Relaxed structures from a DFT study of one H2 molecule on free-standing monolayer 1H-WSe2 with two Se vacancies, one in each face and as close as they can be

They can include metastable forms, forms that only their symmetry keeps from distorting, and reference structures, such as a clean host or a free molecule. Many lattices were held, and may come from another functional. Learned potentials proposed many of the starting structures, and made any amorphous part.

A sheet (52 Se and 27 W atoms), relaxed in r2SCAN+rVV10:
79
Lattice="14.869 8.5846 0 -14.869 8.5846 0 0 0 17" pbc="T T F"
Se -4.94 2.852 6.841
Se 4.94 2.852 6.841
Se -9.948 5.743 6.843
Se -6.615 5.726 6.844
Se -3.291 5.686 6.842
Se 0 5.683 6.843
Se 3.291 5.686 6.842
Se 6.615 5.726 6.844
Se 9.948 5.743 6.843
Se -8.3 8.592 6.842
Se -4.956 8.585 6.846
Se -1.651 8.578 6.844
Se 1.651 8.578 6.844
Se 4.956 8.585 6.846
Se 8.3 8.592 6.842
Se -6.603 11.451 6.844
Se -3.279 11.477 6.842
Se 0 11.465 6.841
Se 3.279 11.477 6.842
Se 6.603 11.451 6.844
Se -1.564 14.424 6.85
Se -1.595 2.727 6.85
Se 1.595 2.727 6.85
Se -11.71 8.603 6.85
Se 11.71 8.603 6.85
Se 1.564 14.424 6.85
W -1.398 0.807 8.5
W 1.398 0.807 8.5
W -6.604 3.813 8.5
W -3.276 3.764 8.5
W 0 3.751 8.5
W 3.275 3.764 8.5
W 6.604 3.813 8.5
W -11.621 6.709 8.5
W -8.283 6.684 8.5
W -4.948 6.664 8.5
W -1.647 6.655 8.5
W 1.647 6.654 8.5
W 4.948 6.664 8.5
W 8.283 6.684 8.5
W 11.621 6.709 8.5
W -9.972 9.539 8.5
W -6.624 9.538 8.5
W 0 9.544 8.5
W 6.624 9.538 8.5
W 9.972 9.539 8.5
W -3.297 9.553 8.5
W 3.297 9.553 8.5
W -4.939 12.416 8.5
W 4.939 12.416 8.5
W -1.622 12.451 8.5
W 1.622 12.451 8.5
W 0 15.554 8.5
Se -1.595 2.727 10.15
Se 1.596 2.727 10.15
Se -4.94 2.852 10.159
Se 4.941 2.852 10.159
Se -9.948 5.743 10.157
Se -6.615 5.726 10.157
Se -3.291 5.686 10.158
Se 0 5.683 10.157
Se 3.291 5.686 10.158
Se 6.615 5.726 10.157
Se 9.948 5.743 10.157
Se -11.71 8.603 10.15
Se -8.299 8.592 10.158
Se -4.956 8.585 10.154
Se -1.651 8.578 10.156
Se 1.651 8.578 10.156
Se 4.956 8.585 10.154
Se 8.3 8.592 10.158
Se 11.71 8.603 10.15
Se -6.603 11.451 10.156
Se -3.279 11.477 10.158
Se 0 11.465 10.159
Se 3.279 11.477 10.158
Se 6.603 11.451 10.157
Se -1.564 14.424 10.15
Se 1.564 14.424 10.15

A sheet (2 H, 52 Se and 27 W atoms), relaxed in r2SCAN+rVV10:
81
Lattice="14.869 8.5846 0 -14.869 8.5846 0 0 0 17" pbc="T T F"
Se -1.594 2.725 5.588
Se 1.598 2.724 5.588
Se -6.613 5.722 5.583
Se -3.289 5.683 5.581
Se 0.002 5.68 5.581
Se 3.293 5.682 5.581
Se 6.618 5.722 5.582
Se -11.707 8.599 5.588
Se -8.297 8.588 5.582
Se -4.954 8.581 5.585
Se -1.649 8.574 5.582
Se 1.654 8.574 5.582
Se 4.959 8.581 5.585
Se 8.302 8.588 5.581
Se 11.711 8.599 5.588
Se -9.926 11.433 5.58
Se -6.6 11.447 5.582
Se 6.605 11.447 5.583
Se 9.93 11.434 5.58
Se -3.277 11.473 5.581
Se 0.002 11.461 5.579
Se 3.281 11.473 5.581
Se -4.92 14.324 5.581
Se 4.924 14.324 5.582
Se -1.562 14.42 5.588
Se 1.567 14.42 5.588
W 0.002 3.748 7.239
W -3.274 3.76 7.24
W 3.278 3.76 7.239
W -8.28 6.68 7.24
W -4.946 6.66 7.24
W -1.645 6.652 7.239
W 1.649 6.651 7.239
W 4.95 6.66 7.239
W 8.285 6.68 7.239
W -13.469 9.388 7.238
W 13.473 9.389 7.238
W -9.97 9.536 7.239
W -6.622 9.534 7.239
W -3.295 9.549 7.239
W 0.003 9.54 7.239
W 3.3 9.549 7.239
W 6.626 9.534 7.24
W 9.974 9.536 7.24
W -8.263 12.394 7.239
W -4.937 12.412 7.239
W -1.619 12.447 7.239
W 1.624 12.447 7.239
W 4.942 12.412 7.24
W 8.267 12.394 7.24
W -3.247 15.29 7.239
W 3.251 15.29 7.239
W 0.002 15.551 7.237
Se -1.593 2.723 8.889
Se 1.597 2.723 8.889
Se -6.613 5.722 8.897
Se -3.288 5.683 8.898
Se 0.002 5.68 8.897
Se 3.293 5.683 8.897
Se 6.618 5.722 8.896
Se -11.708 8.6 8.889
Se -8.297 8.588 8.898
Se -4.954 8.581 8.894
Se -1.648 8.574 8.896
Se 1.654 8.574 8.896
Se 4.959 8.581 8.894
Se 8.302 8.588 8.898
Se 11.713 8.599 8.889
Se -9.926 11.434 8.899
Se -6.6 11.447 8.896
Se 6.605 11.447 8.897
Se 9.93 11.434 8.9
Se -3.276 11.473 8.897
Se 0.002 11.461 8.899
Se 3.281 11.473 8.897
Se -4.919 14.324 8.897
Se 4.924 14.324 8.897
Se -1.561 14.421 8.889
Se 1.565 14.421 8.889
H 0.053 0.046 10.701
H -0.007 17.033 11.421

A sheet (2 H, 52 Se and 27 W atoms), relaxed in r2SCAN+rVV10:
81
Lattice="14.869 8.5846 0 -14.869 8.5846 0 0 0 17" pbc="T T F"
Se -1.647 2.784 6.84
Se 4.925 2.846 6.845
Se -4.96 2.864 6.837
Se -9.907 5.72 6.836
Se -6.605 5.73 6.839
Se -3.298 5.708 6.842
Se -0.009 5.692 6.837
Se 3.276 5.682 6.839
Se 6.602 5.719 6.842
Se 9.934 5.746 6.837
Se -11.622 8.56 6.806
Se -8.278 8.592 6.843
Se -4.95 8.598 6.844
Se -1.651 8.592 6.843
Se 1.643 8.579 6.842
Se 4.947 8.573 6.844
Se 8.276 8.587 6.842
Se 11.632 8.619 6.838
Se 6.604 11.441 6.839
Se -6.608 11.457 6.842
Se -3.282 11.491 6.839
Se -0.002 11.482 6.845
Se 3.289 11.459 6.843
Se 1.645 14.371 6.805
Se 1.583 2.708 6.889
Se -1.554 14.447 6.89
H -0.021 0.012 7.502
W -6.613 3.818 8.5
W -3.301 3.787 8.5
W -0.057 3.774 8.5
W 3.262 3.768 8.5
W 6.594 3.808 8.5
W -11.57 6.681 8.5
W -8.261 6.68 8.5
W -4.949 6.678 8.5
W -1.648 6.67 8.5
W 1.638 6.656 8.5
W 4.935 6.656 8.5
W 8.269 6.676 8.5
W 11.569 6.749 8.5
W -13.306 9.257 8.5
W -9.962 9.516 8.5
W -6.615 9.546 8.5
W 3.294 9.541 8.5
W 6.611 9.532 8.5
W 9.939 9.55 8.5
W 13.328 9.47 8.5
W -3.296 9.568 8.5
W 0 9.555 8.5
W -4.945 12.423 8.5
W 4.954 12.4 8.5
W -1.633 12.462 8.5
W 1.647 12.455 8.5
W 0.2 15.482 8.5
H -0.022 0.012 9.498
Se 1.583 2.708 10.111
Se -1.554 14.447 10.11
Se -1.647 2.784 10.16
Se 4.925 2.846 10.155
Se -4.96 2.864 10.163
Se -9.907 5.72 10.163
Se -6.605 5.73 10.161
Se -3.298 5.708 10.158
Se -0.009 5.692 10.163
Se 3.276 5.682 10.161
Se 6.602 5.719 10.157
Se 9.934 5.746 10.163
Se -11.622 8.56 10.194
Se -8.278 8.592 10.157
Se -4.95 8.598 10.156
Se -1.651 8.592 10.157
Se 1.643 8.579 10.158
Se 4.947 8.573 10.156
Se 8.276 8.587 10.158
Se 11.632 8.619 10.162
Se 6.604 11.441 10.161
Se -6.608 11.457 10.158
Se -3.282 11.491 10.161
Se -0.002 11.482 10.155
Se 3.289 11.459 10.157
Se 1.645 14.371 10.195

A sheet (2 H, 52 Se and 27 W atoms), relaxed in r2SCAN+rVV10:
81
Lattice="14.869 8.5846 0 -14.869 8.5846 0 0 0 17" pbc="T T F"
Se -1.595 2.729 5.576
Se 1.596 2.729 5.576
Se -4.94 2.853 5.568
Se 4.941 2.854 5.568
Se -9.946 5.744 5.57
Se -6.615 5.727 5.571
Se -3.29 5.687 5.569
Se 0 5.685 5.57
Se 3.291 5.687 5.57
Se 6.616 5.727 5.571
Se 9.947 5.744 5.57
Se -11.708 8.604 5.577
Se -8.299 8.592 5.57
Se -4.956 8.586 5.574
Se -1.651 8.579 5.571
Se 1.652 8.579 5.571
Se 4.957 8.586 5.574
Se 8.3 8.592 5.57
Se 11.709 8.604 5.576
Se -6.602 11.452 5.571
Se -3.278 11.477 5.569
Se 0.001 11.465 5.567
Se 3.28 11.477 5.569
Se 6.603 11.452 5.571
Se -1.564 14.424 5.576
Se 1.565 14.424 5.576
W -1.397 0.808 7.226
W 1.398 0.809 7.226
W -6.603 3.814 7.227
W -3.275 3.764 7.227
W 0.001 3.753 7.227
W 3.276 3.764 7.227
W 6.604 3.814 7.228
W -11.62 6.71 7.227
W -8.282 6.684 7.228
W -4.947 6.665 7.228
W -1.646 6.656 7.228
W 1.648 6.656 7.228
W 4.948 6.665 7.228
W 8.283 6.684 7.228
W 11.621 6.71 7.227
W -9.972 9.541 7.227
W -6.624 9.539 7.228
W 0.001 9.545 7.227
W 6.625 9.539 7.228
W 9.973 9.541 7.227
W -3.297 9.554 7.228
W 3.298 9.554 7.228
W -4.939 12.417 7.228
W 4.94 12.417 7.228
W -1.621 12.451 7.227
W 1.622 12.451 7.227
W 0 15.556 7.226
Se -1.595 2.727 8.877
Se 1.596 2.728 8.877
Se -4.94 2.853 8.887
Se 4.941 2.853 8.887
Se -9.947 5.744 8.885
Se -6.614 5.727 8.885
Se -3.29 5.687 8.886
Se 0 5.684 8.885
Se 3.291 5.687 8.886
Se 6.616 5.727 8.885
Se 9.948 5.744 8.885
Se -11.71 8.604 8.877
Se -8.299 8.593 8.886
Se -4.956 8.586 8.882
Se -1.651 8.579 8.885
Se 1.652 8.579 8.885
Se 4.957 8.586 8.882
Se 8.3 8.593 8.886
Se 11.711 8.604 8.877
Se -6.602 11.452 8.885
Se -3.278 11.478 8.886
Se 0.001 11.465 8.887
Se 3.279 11.478 8.886
Se 6.603 11.452 8.885
Se -1.563 14.425 8.877
Se 1.564 14.425 8.877
H -14.863 8.584 10.688
H -0.01 0.005 11.433

A sheet (2 H, 52 Se and 27 W atoms), relaxed in r2SCAN+rVV10:
81
Lattice="14.869 8.5846 0 -14.869 8.5846 0 0 0 17" pbc="T T F"
H 14.816 8.591 5.575
H 0.006 17.163 6.318
Se -1.601 2.731 8.116
Se 1.59 2.731 8.116
Se -4.946 2.857 8.106
Se 4.935 2.858 8.106
Se -9.953 5.748 8.108
Se -6.621 5.731 8.108
Se -3.296 5.691 8.107
Se -0.006 5.688 8.108
Se 3.285 5.691 8.107
Se 6.609 5.731 8.108
Se 9.942 5.748 8.108
Se -11.716 8.608 8.116
Se -8.305 8.597 8.107
Se -4.962 8.59 8.111
Se -1.657 8.583 8.108
Se 1.645 8.583 8.108
Se 4.951 8.59 8.111
Se 8.294 8.597 8.107
Se 11.705 8.608 8.116
Se -6.609 11.456 8.108
Se -3.285 11.482 8.107
Se -0.006 11.469 8.106
Se 3.273 11.481 8.107
Se 6.597 11.456 8.108
Se -1.569 14.429 8.116
Se 1.558 14.429 8.116
W -1.404 0.812 9.768
W 1.393 0.812 9.767
W -6.61 3.818 9.765
W -3.281 3.768 9.766
W -0.005 3.757 9.766
W 3.27 3.769 9.766
W 6.598 3.819 9.765
W -11.626 6.714 9.766
W -8.288 6.689 9.765
W -4.954 6.669 9.765
W -1.653 6.66 9.765
W 1.641 6.66 9.765
W 4.942 6.669 9.765
W 8.277 6.689 9.765
W 11.614 6.714 9.766
W -9.977 9.545 9.766
W -6.63 9.543 9.765
W -0.006 9.549 9.765
W 6.619 9.543 9.765
W 9.967 9.545 9.766
W -3.303 9.558 9.765
W 3.291 9.557 9.766
W -4.946 12.421 9.765
W 4.934 12.42 9.766
W -1.627 12.455 9.766
W 1.616 12.455 9.766
W -0.005 15.56 9.768
Se -1.601 2.733 11.417
Se 1.59 2.733 11.417
Se -4.946 2.858 11.425
Se 4.935 2.858 11.425
Se -9.952 5.748 11.423
Se -6.621 5.731 11.423
Se -3.296 5.691 11.423
Se -0.006 5.689 11.423
Se 3.285 5.691 11.424
Se 6.609 5.732 11.422
Se 9.941 5.748 11.423
Se -11.714 8.607 11.417
Se -8.305 8.597 11.424
Se -4.962 8.59 11.419
Se -1.657 8.583 11.422
Se 1.645 8.583 11.422
Se 4.951 8.59 11.42
Se 8.294 8.597 11.424
Se 11.703 8.608 11.417
Se -6.609 11.456 11.422
Se -3.285 11.481 11.423
Se -0.006 11.469 11.425
Se 3.273 11.481 11.424
Se 6.597 11.456 11.423
Se -1.57 14.428 11.417
Se 1.559 14.428 11.417
